Relaxed surfaces of Sm3Ge6N11 (P4bm)

Miller indices refer to the conventional cell with roughly a = 10.3 Å, c = 5.1 Å. A slab's termination, or an adsorbate's site, needn't be the most stable one. Unless it was free, the lattice is the bulk crystal's, which may come from another functional.

A (110) slab (24 Ge, 44 N and 12 Sm atoms), relaxed in RPBE with the first 24 atoms held:
80
Lattice="10.4448 0 0 0 14.9166 0 0 0 22.9183" pbc="T T F"
N 0.899 0.967 9.967
N 6.122 0.967 9.967
N 0.899 6.492 9.967
N 6.122 6.492 9.967
N 3.657 1.413 11.459
N 8.879 1.413 11.459
Ge 0.257 1.929 11.459
Ge 5.48 1.929 11.459
N 0.468 3.729 11.459
N 5.69 3.729 11.459
Ge 0.257 5.529 11.459
Ge 5.48 5.529 11.459
N 3.657 6.046 11.459
N 8.879 6.046 11.459
Sm 5.088 8.465 11.459
Sm 10.311 8.465 11.459
N 0.468 11.187 11.459
N 5.69 11.187 11.459
Sm 5.088 13.91 11.459
Sm 10.311 13.91 11.459
N 0.899 0.967 12.951
N 6.122 0.967 12.951
N 0.899 6.492 12.951
N 6.122 6.492 12.951
Sm 10.326 0.225 8.05
Sm 10.326 7.234 8.05
N 8.976 1.857 8.386
N 8.976 5.601 8.386
N 2.88 2.308 8.539
N 2.88 5.15 8.539
Sm 4.546 3.729 8.855
N 0.707 9.583 8.902
N 0.707 12.792 8.902
Sm 0.92 3.729 8.995
N 5.927 9.54 9.114
N 3.423 11.187 9.147
N 8.634 11.187 9.082
N 5.927 12.835 9.114
Ge 2.485 9.606 9.166
Ge 7.689 9.584 9.188
Ge 2.485 12.769 9.166
Ge 7.689 12.791 9.188
N 8.705 8.176 9.557
Ge 0.015 11.187 9.611
Ge 5.28 11.187 9.624
N 8.705 14.198 9.557
Ge 7.975 1.14 9.749
Ge 7.975 6.319 9.749
Ge 2.789 1.003 9.829
Ge 2.789 6.455 9.829
N 3.384 8.239 9.782
N 3.384 14.136 9.782
Ge 8.011 1.003 13.089
Ge 8.011 6.455 13.089
N 8.607 8.239 13.136
N 8.607 14.136 13.136
Ge 2.752 1.14 13.169
Ge 2.752 6.319 13.169
Ge 0.057 11.187 13.294
Ge 5.238 11.187 13.308
N 3.483 8.176 13.361
N 3.483 14.198 13.361
Ge 2.466 9.584 13.731
Ge 2.466 12.791 13.731
N 0.705 9.54 13.804
Ge 7.707 9.606 13.752
N 3.411 11.187 13.837
N 8.645 11.187 13.772
N 0.705 12.835 13.804
Ge 7.707 12.769 13.752
Sm 6.143 3.729 13.924
N 5.93 9.583 14.016
N 5.93 12.792 14.016
Sm 9.769 3.729 14.064
N 8.102 2.308 14.379
N 8.102 5.15 14.379
N 3.754 1.857 14.533
N 3.754 5.601 14.533
Sm 5.103 0.225 14.868
Sm 5.103 7.234 14.868

A (110) slab with O added as an adsorbate (24 Ge, 44 N, 1 O and 12 Sm atoms), relaxed in RPBE with the first 48 atoms held:
81
Lattice="10.4448 0 0 0 14.9166 0 0 0 22.9183" pbc="T T F"
Sm 10.326 0.225 6.8
Sm 10.326 7.234 6.8
N 8.976 1.857 7.136
N 8.976 5.601 7.136
N 2.88 2.308 7.289
N 2.88 5.15 7.289
Sm 4.546 3.729 7.605
Sm 0.92 3.729 7.745
N 0.707 9.583 7.652
N 0.707 12.792 7.652
N 8.634 11.187 7.832
N 5.927 9.54 7.864
Ge 2.485 9.606 7.916
Ge 7.689 9.584 7.938
N 3.423 11.187 7.897
Ge 2.485 12.769 7.916
N 5.927 12.835 7.864
Ge 7.689 12.791 7.938
N 8.705 8.176 8.307
N 8.705 14.198 8.307
Ge 0.015 11.187 8.361
Ge 5.28 11.187 8.374
Ge 7.975 1.14 8.499
Ge 7.975 6.319 8.499
N 3.384 8.239 8.532
N 3.384 14.136 8.532
Ge 2.789 1.003 8.579
Ge 2.789 6.455 8.579
N 0.899 0.967 8.717
N 6.122 0.967 8.717
N 0.899 6.492 8.717
N 6.122 6.492 8.717
N 3.657 1.413 10.209
N 8.879 1.413 10.209
Ge 0.257 1.929 10.209
Ge 5.48 1.929 10.209
N 0.468 3.729 10.209
N 5.69 3.729 10.209
Ge 0.257 5.529 10.209
Ge 5.48 5.529 10.209
N 3.657 6.046 10.209
N 8.879 6.046 10.209
Sm 5.088 8.465 10.209
Sm 10.311 8.465 10.209
N 0.468 11.187 10.209
N 5.69 11.187 10.209
Sm 5.088 13.91 10.209
Sm 10.311 13.91 10.209
N 6.11 6.709 11.515
N 6.103 0.806 11.582
N 0.918 0.983 11.642
N 0.93 6.32 11.739
Ge 7.957 0.949 11.77
Ge 7.955 6.57 11.804
N 8.617 8.319 11.822
Ge 2.747 1.089 11.882
Ge 2.79 6.274 11.928
N 8.647 14.141 11.935
Ge 0.087 11.177 12.047
Ge 5.257 11.191 12.068
N 3.493 14.193 12.132
N 3.503 8.11 12.214
N 0.732 9.517 12.533
Ge 2.497 9.545 12.518
Ge 7.725 9.655 12.497
Ge 2.486 12.776 12.485
Ge 7.733 12.776 12.532
N 3.43 11.165 12.586
N 8.683 11.209 12.57
N 0.726 12.821 12.564
Sm 9.379 3.966 12.685
Sm 5.317 3.591 12.839
N 5.957 9.596 12.807
N 5.956 12.793 12.797
N 3.768 1.921 13.179
N 7.942 2.266 13.171
N 3.909 5.474 13.192
N 7.941 5.47 13.276
Sm 5.2 0.256 13.638
Sm 5.288 7.181 13.567
O 6.775 2.015 14.021

A (110) slab with O added as an adsorbate (24 Ge, 44 N, 1 O and 12 Sm atoms, net moment 0.8 μB), relaxed in RPBE with the first 48 atoms held:
81
Lattice="10.4448 0 0 0 14.9166 0 0 0 22.9183" pbc="T T F"
Sm 10.326 0.225 6.8
Sm 10.326 7.234 6.8
N 8.976 1.857 7.136
N 8.976 5.601 7.136
N 2.88 2.308 7.289
N 2.88 5.15 7.289
Sm 4.546 3.729 7.605
Sm 0.92 3.729 7.745
N 0.707 9.583 7.652
N 0.707 12.792 7.652
N 8.634 11.187 7.832
N 5.927 9.54 7.864
Ge 2.485 9.606 7.916
Ge 7.689 9.584 7.938
N 3.423 11.187 7.897
Ge 2.485 12.769 7.916
N 5.927 12.835 7.864
Ge 7.689 12.791 7.938
N 8.705 8.176 8.307
N 8.705 14.198 8.307
Ge 0.015 11.187 8.361
Ge 5.28 11.187 8.374
Ge 7.975 1.14 8.499
Ge 7.975 6.319 8.499
N 3.384 8.239 8.532
N 3.384 14.136 8.532
Ge 2.789 1.003 8.579
Ge 2.789 6.455 8.579
N 0.899 0.967 8.717
N 6.122 0.967 8.717
N 0.899 6.492 8.717
N 6.122 6.492 8.717
N 3.657 1.413 10.209
N 8.879 1.413 10.209
Ge 0.257 1.929 10.209
Ge 5.48 1.929 10.209
N 0.468 3.729 10.209
N 5.69 3.729 10.209
Ge 0.257 5.529 10.209
Ge 5.48 5.529 10.209
N 3.657 6.046 10.209
N 8.879 6.046 10.209
Sm 5.088 8.465 10.209
Sm 10.311 8.465 10.209
N 0.468 11.187 10.209
N 5.69 11.187 10.209
Sm 5.088 13.91 10.209
Sm 10.311 13.91 10.209
N 6.131 0.721 11.448
N 0.944 6.469 11.637
N 6.029 6.526 11.694
Ge 7.956 0.85 11.788
N 0.951 1.18 11.756
Ge 2.778 6.478 11.82
N 8.62 14.029 11.791
Ge 2.827 1.227 11.939
Ge 7.936 6.367 11.86
N 8.614 8.132 11.947
N 3.439 8.278 11.929
Ge 0.139 11.187 12.062
Ge 5.211 11.216 12.063
N 3.517 14.325 12.263
N 0.747 9.552 12.544
Ge 7.757 9.553 12.512
N 8.693 11.131 12.508
Ge 7.728 12.677 12.451
N 0.746 12.883 12.487
Ge 2.521 12.854 12.525
N 3.404 11.244 12.556
N 5.974 9.617 12.731
Sm 9.42 3.374 12.832
Sm 5.617 3.976 12.782
N 5.967 12.808 12.767
Ge 2.518 9.553 12.955
N 4.04 2.096 13.096
N 7.962 4.981 13.063
N 3.895 5.616 13.134
N 7.812 1.907 13.3
Sm 5.363 0.347 13.559
Sm 4.787 7.773 13.792
O 3.169 9.029 14.555

A (110) slab with O added as an adsorbate (24 Ge, 44 N, 1 O and 12 Sm atoms), relaxed in RPBE with the first 48 atoms held:
81
Lattice="10.4448 0 0 0 14.9166 0 0 0 22.9183" pbc="T T F"
Sm 10.326 0.225 6.8
Sm 10.326 7.234 6.8
N 8.976 1.857 7.136
N 8.976 5.601 7.136
N 2.88 2.308 7.289
N 2.88 5.15 7.289
Sm 4.546 3.729 7.605
Sm 0.92 3.729 7.745
N 0.707 9.583 7.652
N 0.707 12.792 7.652
N 8.634 11.187 7.832
N 5.927 9.54 7.864
Ge 2.485 9.606 7.916
Ge 7.689 9.584 7.938
N 3.423 11.187 7.897
Ge 2.485 12.769 7.916
N 5.927 12.835 7.864
Ge 7.689 12.791 7.938
N 8.705 8.176 8.307
N 8.705 14.198 8.307
Ge 0.015 11.187 8.361
Ge 5.28 11.187 8.374
Ge 7.975 1.14 8.499
Ge 7.975 6.319 8.499
N 3.384 8.239 8.532
N 3.384 14.136 8.532
Ge 2.789 1.003 8.579
Ge 2.789 6.455 8.579
N 0.899 0.967 8.717
N 6.122 0.967 8.717
N 0.899 6.492 8.717
N 6.122 6.492 8.717
N 3.657 1.413 10.209
N 8.879 1.413 10.209
Ge 0.257 1.929 10.209
Ge 5.48 1.929 10.209
N 0.468 3.729 10.209
N 5.69 3.729 10.209
Ge 0.257 5.529 10.209
Ge 5.48 5.529 10.209
N 3.657 6.046 10.209
N 8.879 6.046 10.209
Sm 5.088 8.465 10.209
Sm 10.311 8.465 10.209
N 0.468 11.187 10.209
N 5.69 11.187 10.209
Sm 5.088 13.91 10.209
Sm 10.311 13.91 10.209
N 6.104 0.764 11.549
N 6.143 6.765 11.457
N 0.949 1.036 11.674
N 0.908 6.435 11.683
Ge 7.956 0.976 11.827
Ge 2.734 6.37 11.841
Ge 7.963 6.521 11.8
Ge 2.788 1.135 11.909
N 8.688 8.252 11.932
N 8.663 14.148 11.939
Ge 0.108 11.179 12.046
Ge 5.289 11.168 12.068
N 3.512 14.197 12.164
N 3.513 8.091 12.314
N 0.755 9.529 12.547
Ge 7.767 9.62 12.503
Ge 2.512 12.767 12.497
Ge 7.765 12.765 12.515
Ge 2.515 9.552 12.557
N 3.463 11.158 12.61
N 8.704 11.193 12.55
N 0.754 12.824 12.556
Sm 9.29 3.782 12.691
N 4.042 5.358 12.815
N 5.996 9.58 12.796
N 5.986 12.763 12.793
Sm 5.536 3.584 12.932
N 3.892 1.878 13.213
N 7.828 2.216 13.19
N 7.793 5.329 13.199
Sm 5.226 0.142 13.572
Sm 5.374 7.123 13.55
O 4.309 5.209 14.269

A (110) slab with O added as an adsorbate (24 Ge, 44 N, 1 O and 12 Sm atoms, net moment 2 μB), relaxed in RPBE with the first 48 atoms held:
81
Lattice="10.4448 0 0 0 14.9166 0 0 0 22.9183" pbc="T T F"
Sm 10.326 0.225 6.8
Sm 10.326 7.234 6.8
N 8.976 1.857 7.136
N 8.976 5.601 7.136
N 2.88 2.308 7.289
N 2.88 5.15 7.289
Sm 4.546 3.729 7.605
Sm 0.92 3.729 7.745
N 0.707 9.583 7.652
N 0.707 12.792 7.652
N 8.634 11.187 7.832
N 5.927 9.54 7.864
Ge 2.485 9.606 7.916
Ge 7.689 9.584 7.938
N 3.423 11.187 7.897
Ge 2.485 12.769 7.916
N 5.927 12.835 7.864
Ge 7.689 12.791 7.938
N 8.705 8.176 8.307
N 8.705 14.198 8.307
Ge 0.015 11.187 8.361
Ge 5.28 11.187 8.374
Ge 7.975 1.14 8.499
Ge 7.975 6.319 8.499
N 3.384 8.239 8.532
N 3.384 14.136 8.532
Ge 2.789 1.003 8.579
Ge 2.789 6.455 8.579
N 0.899 0.967 8.717
N 6.122 0.967 8.717
N 0.899 6.492 8.717
N 6.122 6.492 8.717
N 3.657 1.413 10.209
N 8.879 1.413 10.209
Ge 0.257 1.929 10.209
Ge 5.48 1.929 10.209
N 0.468 3.729 10.209
N 5.69 3.729 10.209
Ge 0.257 5.529 10.209
Ge 5.48 5.529 10.209
N 3.657 6.046 10.209
N 8.879 6.046 10.209
Sm 5.088 8.465 10.209
Sm 10.311 8.465 10.209
N 0.468 11.187 10.209
N 5.69 11.187 10.209
Sm 5.088 13.91 10.209
Sm 10.311 13.91 10.209
N 0.965 0.845 11.528
N 6.134 0.762 11.472
N 0.904 6.653 11.513
N 6.133 6.479 11.696
N 8.484 8.357 11.655
Ge 2.687 6.498 11.847
Ge 8.036 6.538 11.78
Ge 2.759 0.995 11.892
Ge 7.971 1.003 11.851
N 8.655 14.162 11.92
N 3.529 8.215 12.127
Ge 0.077 11.189 12.051
Ge 5.267 11.193 12.095
N 3.548 14.157 12.13
Ge 2.488 9.602 12.502
Ge 7.695 9.661 12.494
Ge 2.494 12.78 12.496
Ge 7.759 12.795 12.537
N 0.724 9.545 12.573
N 3.441 11.192 12.627
N 8.679 11.212 12.566
N 0.735 12.833 12.56
Sm 4.695 3.793 12.791
N 5.977 12.806 12.806
N 5.94 9.601 12.855
N 3.468 5.627 13.239
N 3.707 1.786 13.274
N 8.583 5.663 13.287
N 7.558 1.877 13.454
Sm 5.351 0.274 13.56
Sm 5.165 6.988 13.696
Sm 7.966 3.867 14.418
O 5.995 4.757 14.396

A (110) slab with O added as an adsorbate (24 Ge, 44 N, 1 O and 12 Sm atoms), relaxed in RPBE with the first 48 atoms held:
81
Lattice="10.4448 0 0 0 14.9166 0 0 0 22.9183" pbc="T T F"
Sm 10.326 0.225 6.8
Sm 10.326 7.234 6.8
N 8.976 1.857 7.136
N 8.976 5.601 7.136
N 2.88 2.308 7.289
N 2.88 5.15 7.289
Sm 4.546 3.729 7.605
Sm 0.92 3.729 7.745
N 0.707 9.583 7.652
N 0.707 12.792 7.652
N 8.634 11.187 7.832
N 5.927 9.54 7.864
Ge 2.485 9.606 7.916
Ge 7.689 9.584 7.938
N 3.423 11.187 7.897
Ge 2.485 12.769 7.916
N 5.927 12.835 7.864
Ge 7.689 12.791 7.938
N 8.705 8.176 8.307
N 8.705 14.198 8.307
Ge 0.015 11.187 8.361
Ge 5.28 11.187 8.374
Ge 7.975 1.14 8.499
Ge 7.975 6.319 8.499
N 3.384 8.239 8.532
N 3.384 14.136 8.532
Ge 2.789 1.003 8.579
Ge 2.789 6.455 8.579
N 0.899 0.967 8.717
N 6.122 0.967 8.717
N 0.899 6.492 8.717
N 6.122 6.492 8.717
N 3.657 1.413 10.209
N 8.879 1.413 10.209
Ge 0.257 1.929 10.209
Ge 5.48 1.929 10.209
N 0.468 3.729 10.209
N 5.69 3.729 10.209
Ge 0.257 5.529 10.209
Ge 5.48 5.529 10.209
N 3.657 6.046 10.209
N 8.879 6.046 10.209
Sm 5.088 8.465 10.209
Sm 10.311 8.465 10.209
N 0.468 11.187 10.209
N 5.69 11.187 10.209
Sm 5.088 13.91 10.209
Sm 10.311 13.91 10.209
N 6.104 0.748 11.516
N 6.13 6.671 11.529
N 0.941 1.033 11.677
N 0.942 6.442 11.666
Ge 7.946 1.003 11.823
Ge 7.972 6.59 11.785
Ge 2.776 1.124 11.904
Ge 2.781 6.332 11.907
N 8.652 8.316 11.873
Ge 0.112 11.19 12.047
N 8.668 14.178 11.956
Ge 5.279 11.192 12.069
N 3.532 8.143 12.202
N 3.523 14.225 12.195
Ge 2.517 9.568 12.521
Ge 7.752 9.667 12.518
N 0.754 12.842 12.543
Ge 2.514 12.796 12.511
Ge 7.767 12.799 12.533
N 0.754 9.541 12.554
N 3.456 11.186 12.604
N 8.706 11.222 12.567
Sm 5.307 3.686 12.785
N 5.982 9.596 12.807
N 5.985 12.788 12.799
Sm 9.243 3.777 12.933
N 3.874 1.93 13.186
N 7.728 2.197 13.227
N 3.896 5.502 13.163
N 7.6 5.503 13.374
Sm 5.284 0.224 13.56
Sm 5.31 7.183 13.581
O 8.594 5.246 14.391

A (110) slab with CO added as an adsorbate (1 C, 24 Ge, 44 N, 1 O and 12 Sm atoms), relaxed in RPBE with the first 48 atoms held:
82
Lattice="10.4448 0 0 0 14.9166 0 0 0 22.9183" pbc="T T F"
Sm 10.326 0.225 6.8
Sm 10.326 7.234 6.8
N 8.976 1.857 7.136
N 8.976 5.601 7.136
N 2.88 2.308 7.289
N 2.88 5.15 7.289
Sm 4.546 3.729 7.605
Sm 0.92 3.729 7.745
N 0.707 9.583 7.652
N 0.707 12.792 7.652
N 8.634 11.187 7.832
N 5.927 9.54 7.864
Ge 2.485 9.606 7.916
Ge 7.689 9.584 7.938
N 3.423 11.187 7.897
Ge 2.485 12.769 7.916
N 5.927 12.835 7.864
Ge 7.689 12.791 7.938
N 8.705 8.176 8.307
N 8.705 14.198 8.307
Ge 0.015 11.187 8.361
Ge 5.28 11.187 8.374
Ge 7.975 1.14 8.499
Ge 7.975 6.319 8.499
N 3.384 8.239 8.532
N 3.384 14.136 8.532
Ge 2.789 1.003 8.579
Ge 2.789 6.455 8.579
N 0.899 0.967 8.717
N 6.122 0.967 8.717
N 0.899 6.492 8.717
N 6.122 6.492 8.717
N 3.657 1.413 10.209
N 8.879 1.413 10.209
Ge 0.257 1.929 10.209
Ge 5.48 1.929 10.209
N 0.468 3.729 10.209
N 5.69 3.729 10.209
Ge 0.257 5.529 10.209
Ge 5.48 5.529 10.209
N 3.657 6.046 10.209
N 8.879 6.046 10.209
Sm 5.088 8.465 10.209
Sm 10.311 8.465 10.209
N 0.468 11.187 10.209
N 5.69 11.187 10.209
Sm 5.088 13.91 10.209
Sm 10.311 13.91 10.209
N 6.094 0.747 11.494
N 0.923 6.585 11.567
N 8.525 13.949 11.645
Ge 7.943 0.804 11.748
N 6.136 6.52 11.673
N 0.909 1.16 11.782
Ge 8.014 6.479 11.771
Ge 2.783 1.148 11.928
Ge 2.716 6.444 11.854
N 8.636 8.22 11.947
Ge 0.079 11.202 12.047
N 3.509 8.217 12.124
Ge 5.245 11.184 12.073
N 3.51 14.258 12.211
Ge 2.481 9.619 12.481
Ge 7.706 12.67 12.487
Ge 2.484 12.841 12.518
N 0.716 12.867 12.539
N 0.725 9.564 12.58
Ge 7.726 9.578 12.556
N 8.684 11.138 12.611
N 3.42 11.223 12.589
N 5.944 9.571 12.801
Sm 5.045 3.885 12.877
N 5.95 12.764 12.852
N 8.488 5.175 13.079
N 3.866 1.964 13.219
N 3.655 5.611 13.216
Sm 9.475 3.042 13.323
N 7.87 1.6 13.415
Sm 5.382 0.298 13.569
Sm 5.185 7.222 13.641
C 7.749 4.744 14.087
O 6.557 5.296 14.41

A (110) slab with CO added as an adsorbate (1 C, 24 Ge, 44 N, 1 O and 12 Sm atoms), relaxed in RPBE with the first 48 atoms held:
82
Lattice="10.4448 0 0 0 14.9166 0 0 0 22.9183" pbc="T T F"
Sm 10.326 0.225 6.8
Sm 10.326 7.234 6.8
N 8.976 1.857 7.136
N 8.976 5.601 7.136
N 2.88 2.308 7.289
N 2.88 5.15 7.289
Sm 4.546 3.729 7.605
Sm 0.92 3.729 7.745
N 0.707 9.583 7.652
N 0.707 12.792 7.652
N 8.634 11.187 7.832
N 5.927 9.54 7.864
Ge 2.485 9.606 7.916
Ge 7.689 9.584 7.938
N 3.423 11.187 7.897
Ge 2.485 12.769 7.916
N 5.927 12.835 7.864
Ge 7.689 12.791 7.938
N 8.705 8.176 8.307
N 8.705 14.198 8.307
Ge 0.015 11.187 8.361
Ge 5.28 11.187 8.374
Ge 7.975 1.14 8.499
Ge 7.975 6.319 8.499
N 3.384 8.239 8.532
N 3.384 14.136 8.532
Ge 2.789 1.003 8.579
Ge 2.789 6.455 8.579
N 0.899 0.967 8.717
N 6.122 0.967 8.717
N 0.899 6.492 8.717
N 6.122 6.492 8.717
N 3.657 1.413 10.209
N 8.879 1.413 10.209
Ge 0.257 1.929 10.209
Ge 5.48 1.929 10.209
N 0.468 3.729 10.209
N 5.69 3.729 10.209
Ge 0.257 5.529 10.209
Ge 5.48 5.529 10.209
N 3.657 6.046 10.209
N 8.879 6.046 10.209
Sm 5.088 8.465 10.209
Sm 10.311 8.465 10.209
N 0.468 11.187 10.209
N 5.69 11.187 10.209
Sm 5.088 13.91 10.209
Sm 10.311 13.91 10.209
N 6.111 0.744 11.491
N 0.925 6.57 11.581
N 0.925 1.062 11.716
N 6.118 6.555 11.656
Ge 7.96 0.883 11.772
Ge 7.992 6.493 11.754
N 8.607 14.042 11.796
Ge 2.774 1.124 11.908
Ge 2.722 6.423 11.864
N 8.631 8.228 11.931
Ge 0.091 11.198 12.047
N 3.514 8.204 12.136
Ge 5.262 11.19 12.072
N 3.527 14.245 12.215
Ge 2.491 9.615 12.485
Ge 7.735 9.594 12.546
Ge 7.733 12.714 12.502
Ge 2.499 12.829 12.523
N 0.734 9.556 12.574
N 3.438 11.213 12.598
N 8.687 11.157 12.577
N 0.734 12.852 12.552
Sm 5.062 3.852 12.832
N 5.955 9.582 12.808
N 5.967 12.776 12.832
N 3.851 1.964 13.194
N 8.291 5.294 13.165
N 3.686 5.596 13.223
N 7.781 1.747 13.407
Sm 5.365 0.303 13.557
Sm 5.181 7.239 13.627
Sm 9.278 3.228 13.699
C 7.337 5.17 14.125
O 7.663 4.302 15.079

A (110) slab with CO added as an adsorbate (1 C, 24 Ge, 44 N, 1 O and 12 Sm atoms), relaxed in RPBE with the first 48 atoms held:
82
Lattice="10.4448 0 0 0 14.9166 0 0 0 22.9183" pbc="T T F"
Sm 10.326 0.225 6.8
Sm 10.326 7.234 6.8
N 8.976 1.857 7.136
N 8.976 5.601 7.136
N 2.88 2.308 7.289
N 2.88 5.15 7.289
Sm 4.546 3.729 7.605
Sm 0.92 3.729 7.745
N 0.707 9.583 7.652
N 0.707 12.792 7.652
N 8.634 11.187 7.832
N 5.927 9.54 7.864
Ge 2.485 9.606 7.916
Ge 7.689 9.584 7.938
N 3.423 11.187 7.897
Ge 2.485 12.769 7.916
N 5.927 12.835 7.864
Ge 7.689 12.791 7.938
N 8.705 8.176 8.307
N 8.705 14.198 8.307
Ge 0.015 11.187 8.361
Ge 5.28 11.187 8.374
Ge 7.975 1.14 8.499
Ge 7.975 6.319 8.499
N 3.384 8.239 8.532
N 3.384 14.136 8.532
Ge 2.789 1.003 8.579
Ge 2.789 6.455 8.579
N 0.899 0.967 8.717
N 6.122 0.967 8.717
N 0.899 6.492 8.717
N 6.122 6.492 8.717
N 3.657 1.413 10.209
N 8.879 1.413 10.209
Ge 0.257 1.929 10.209
Ge 5.48 1.929 10.209
N 0.468 3.729 10.209
N 5.69 3.729 10.209
Ge 0.257 5.529 10.209
Ge 5.48 5.529 10.209
N 3.657 6.046 10.209
N 8.879 6.046 10.209
Sm 5.088 8.465 10.209
Sm 10.311 8.465 10.209
N 0.468 11.187 10.209
N 5.69 11.187 10.209
Sm 5.088 13.91 10.209
Sm 10.311 13.91 10.209
N 6.101 0.736 11.491
N 0.929 6.531 11.595
N 6.184 6.641 11.634
N 8.539 13.944 11.67
Ge 7.939 0.794 11.772
N 0.922 1.135 11.754
Ge 2.803 1.147 11.932
Ge 7.99 6.144 11.883
Ge 2.76 6.42 11.863
Ge 0.065 11.155 12.018
Ge 5.161 11.165 12.034
N 3.436 8.22 12.1
N 3.483 14.237 12.213
N 8.91 8.183 12.416
N 3.353 11.126 12.522
Ge 7.667 12.66 12.455
Ge 2.518 12.753 12.522
N 0.582 9.396 12.562
N 5.975 9.52 12.638
Ge 7.741 9.573 12.553
N 8.667 11.132 12.569
N 0.735 12.747 12.611
Sm 5.355 3.847 12.791
N 5.92 12.723 12.835
Sm 9.438 3.154 12.99
N 7.915 4.776 13.054
N 3.814 5.498 13.13
N 3.957 1.974 13.16
C 10.154 8.505 13.214
N 7.902 1.652 13.408
Ge 2.583 9.425 13.373
Sm 5.349 0.273 13.572
Sm 4.976 7.361 13.569
O 10.354 7.946 14.279

A (110) slab with CO added as an adsorbate (1 C, 24 Ge, 44 N, 1 O and 12 Sm atoms), relaxed in RPBE with the first 48 atoms held:
82
Lattice="10.4448 0 0 0 14.9166 0 0 0 22.9183" pbc="T T F"
Sm 10.326 0.225 6.8
Sm 10.326 7.234 6.8
N 8.976 1.857 7.136
N 8.976 5.601 7.136
N 2.88 2.308 7.289
N 2.88 5.15 7.289
Sm 4.546 3.729 7.605
Sm 0.92 3.729 7.745
N 0.707 9.583 7.652
N 0.707 12.792 7.652
N 8.634 11.187 7.832
N 5.927 9.54 7.864
Ge 2.485 9.606 7.916
Ge 7.689 9.584 7.938
N 3.423 11.187 7.897
Ge 2.485 12.769 7.916
N 5.927 12.835 7.864
Ge 7.689 12.791 7.938
N 8.705 8.176 8.307
N 8.705 14.198 8.307
Ge 0.015 11.187 8.361
Ge 5.28 11.187 8.374
Ge 7.975 1.14 8.499
Ge 7.975 6.319 8.499
N 3.384 8.239 8.532
N 3.384 14.136 8.532
Ge 2.789 1.003 8.579
Ge 2.789 6.455 8.579
N 0.899 0.967 8.717
N 6.122 0.967 8.717
N 0.899 6.492 8.717
N 6.122 6.492 8.717
N 3.657 1.413 10.209
N 8.879 1.413 10.209
Ge 0.257 1.929 10.209
Ge 5.48 1.929 10.209
N 0.468 3.729 10.209
N 5.69 3.729 10.209
Ge 0.257 5.529 10.209
Ge 5.48 5.529 10.209
N 3.657 6.046 10.209
N 8.879 6.046 10.209
Sm 5.088 8.465 10.209
Sm 10.311 8.465 10.209
N 0.468 11.187 10.209
N 5.69 11.187 10.209
Sm 5.088 13.91 10.209
Sm 10.311 13.91 10.209
N 7.983 13.554 10.796
Ge 7.875 0.405 11.458
Ge 7.916 6.894 11.491
N 0.903 6.573 11.578
N 0.904 0.974 11.72
N 6.137 1.029 11.713
N 8.416 8.575 11.667
N 6.187 6.356 11.832
Ge 2.817 1.068 11.909
Ge 2.696 6.406 11.887
Ge 5.281 11.153 12.043
N 3.417 8.206 12.106
Ge 10.308 11.213 12.074
N 3.461 14.19 12.159
Ge 2.389 9.635 12.418
Ge 2.422 12.771 12.436
N 3.354 11.211 12.491
Ge 7.714 12.838 12.501
N 0.639 9.605 12.574
N 0.628 12.938 12.629
N 5.846 9.557 12.742
Sm 4.916 3.753 12.829
N 8.608 11.257 12.827
N 5.878 12.761 12.83
N 3.715 5.61 13.217
N 3.735 1.838 13.296
Ge 7.768 9.479 13.305
N 8.221 14.639 13.277
Sm 5.321 0.031 13.571
Sm 5.101 7.498 13.582
Sm 10.319 0.296 13.684
O 6.958 3.292 14.344
C 8.089 2.814 14.466
N 9.176 2.334 14.601

A (110) slab (24 Ge, 44 N and 12 Sm atoms), relaxed in RPBE with the first 48 atoms held:
80
Lattice="10.4448 0 0 0 14.9166 0 0 0 22.9183" pbc="T T F"
Sm 10.326 0.225 6.8
Sm 10.326 7.234 6.8
N 8.976 1.857 7.136
N 8.976 5.601 7.136
N 2.88 2.308 7.289
N 2.88 5.15 7.289
Sm 4.546 3.729 7.605
Sm 0.92 3.729 7.745
N 0.707 9.583 7.652
N 0.707 12.792 7.652
N 8.634 11.187 7.832
N 5.927 9.54 7.864
Ge 2.485 9.606 7.916
Ge 7.689 9.584 7.938
N 3.423 11.187 7.897
Ge 2.485 12.769 7.916
N 5.927 12.835 7.864
Ge 7.689 12.791 7.938
N 8.705 8.176 8.307
N 8.705 14.198 8.307
Ge 0.015 11.187 8.361
Ge 5.28 11.187 8.374
Ge 7.975 1.14 8.499
Ge 7.975 6.319 8.499
N 3.384 8.239 8.532
N 3.384 14.136 8.532
Ge 2.789 1.003 8.579
Ge 2.789 6.455 8.579
N 0.899 0.967 8.717
N 6.122 0.967 8.717
N 0.899 6.492 8.717
N 6.122 6.492 8.717
N 3.657 1.413 10.209
N 8.879 1.413 10.209
Ge 0.257 1.929 10.209
Ge 5.48 1.929 10.209
N 0.468 3.729 10.209
N 5.69 3.729 10.209
Ge 0.257 5.529 10.209
Ge 5.48 5.529 10.209
N 3.657 6.046 10.209
N 8.879 6.046 10.209
Sm 5.088 8.465 10.209
Sm 10.311 8.465 10.209
N 0.468 11.187 10.209
N 5.69 11.187 10.209
Sm 5.088 13.91 10.209
Sm 10.311 13.91 10.209
N 6.112 0.732 11.5
N 6.11 6.717 11.511
N 0.95 1.051 11.685
N 0.949 6.418 11.678
Ge 7.951 0.95 11.816
Ge 7.952 6.493 11.82
Ge 2.792 1.15 11.912
Ge 2.788 6.316 11.909
N 8.666 8.233 11.935
N 8.663 14.127 11.919
Ge 0.11 11.188 12.046
Ge 5.28 11.189 12.066
N 3.521 8.144 12.203
N 3.523 14.24 12.212
N 0.753 9.538 12.548
Ge 2.514 9.577 12.513
Ge 7.762 9.61 12.516
N 0.753 12.839 12.547
Ge 2.515 12.807 12.517
Ge 7.76 12.755 12.512
N 3.455 11.191 12.603
N 8.702 11.183 12.553
Sm 9.246 3.71 12.704
Sm 5.417 3.743 12.789
N 5.985 9.595 12.8
N 5.985 12.781 12.803
N 3.927 1.961 13.164
N 7.769 2.149 13.218
N 7.773 5.274 13.205
N 3.914 5.511 13.172
Sm 5.303 0.249 13.559
Sm 5.286 7.228 13.56
